Relaxed structures: P63/mmc BN(0001) on Fm-3m CeO2(111)

7 cells of BN(0001) on 3 of CeO2(111), with [5-4-10] along [1-21]; the film is strained by +0.3% and +0.3% in the plane and +0.5% along its normal. The learned potential PET-MAD placed the film on the substrate, for up to three pairs of terminations. DFT then relaxed up to 6 Å on each side of the interface, with the rest of the substrate held and the rest of the film rigid, and the same atoms of each slab alone.

The strained slab of P63/mmc BN(0001) alone (42 B and 42 N atoms), relaxed in r2SCAN+rVV10:
84
Lattice="0 6.6408 0 -5.7511 -3.3204 0 0 0 30.24" pbc="T T F"
N -3.806 -2.157 6.783
B -5.175 -1.683 6.784
B -2.71 -1.208 6.783
N -5.449 -0.26 6.783
N -2.984 0.215 6.783
B -4.353 0.689 6.784
N -0.519 0.689 6.783
B -1.888 1.164 6.783
N -4.628 2.112 6.783
N -2.162 2.587 6.783
B -3.532 3.061 6.784
B -1.067 3.535 6.784
N -1.341 4.958 6.783
B -0.246 5.907 6.784
B -3.821 -2.168 10.125
N -5.191 -1.693 10.125
N -2.725 -1.219 10.125
B -5.464 -0.27 10.125
B -2.999 0.204 10.125
N -4.369 0.679 10.125
B -0.534 0.678 10.124
N -1.904 1.153 10.125
B -4.642 2.101 10.125
B -2.177 2.576 10.125
N -3.547 3.05 10.125
N -1.082 3.524 10.125
B -1.356 4.947 10.125
N -0.261 5.896 10.125
N -3.818 -2.16 13.493
B -5.187 -1.686 13.493
B -2.722 -1.212 13.493
N -5.461 -0.263 13.493
N -2.996 0.211 13.493
B -4.365 0.686 13.493
N -0.531 0.686 13.493
B -1.901 1.16 13.493
N -4.639 2.109 13.493
N -2.175 2.583 13.493
B -3.544 3.058 13.493
B -1.079 3.532 13.493
N -1.353 4.955 13.493
B -0.257 5.904 13.493
B -3.818 -2.16 16.744
N -5.187 -1.686 16.744
N -2.722 -1.212 16.744
B -5.461 -0.263 16.744
B -2.996 0.211 16.744
N -4.365 0.686 16.744
B -0.531 0.686 16.744
N -1.901 1.16 16.744
B -4.639 2.109 16.744
B -2.175 2.583 16.744
N -3.544 3.058 16.744
N -1.079 3.532 16.744
B -1.353 4.955 16.744
N -0.257 5.904 16.744
N -3.814 -2.163 20.106
B -5.184 -1.689 20.106
B -2.719 -1.215 20.106
N -5.458 -0.266 20.106
N -2.993 0.209 20.106
B -4.362 0.682 20.106
N -0.528 0.683 20.106
B -1.897 1.157 20.106
N -4.636 2.106 20.106
N -2.171 2.58 20.106
B -3.54 3.054 20.106
B -1.076 3.529 20.106
N -1.35 4.952 20.106
B -0.254 5.9 20.106
B -3.819 -2.175 23.458
N -5.188 -1.7 23.457
N -2.723 -1.226 23.457
B -5.462 -0.277 23.458
B -2.997 0.197 23.458
N -4.366 0.671 23.457
B -0.533 0.671 23.458
N -1.902 1.146 23.457
B -4.641 2.094 23.458
B -2.176 2.569 23.458
N -3.545 3.043 23.457
N -1.08 3.518 23.457
B -1.354 4.94 23.458
N -0.259 5.889 23.457
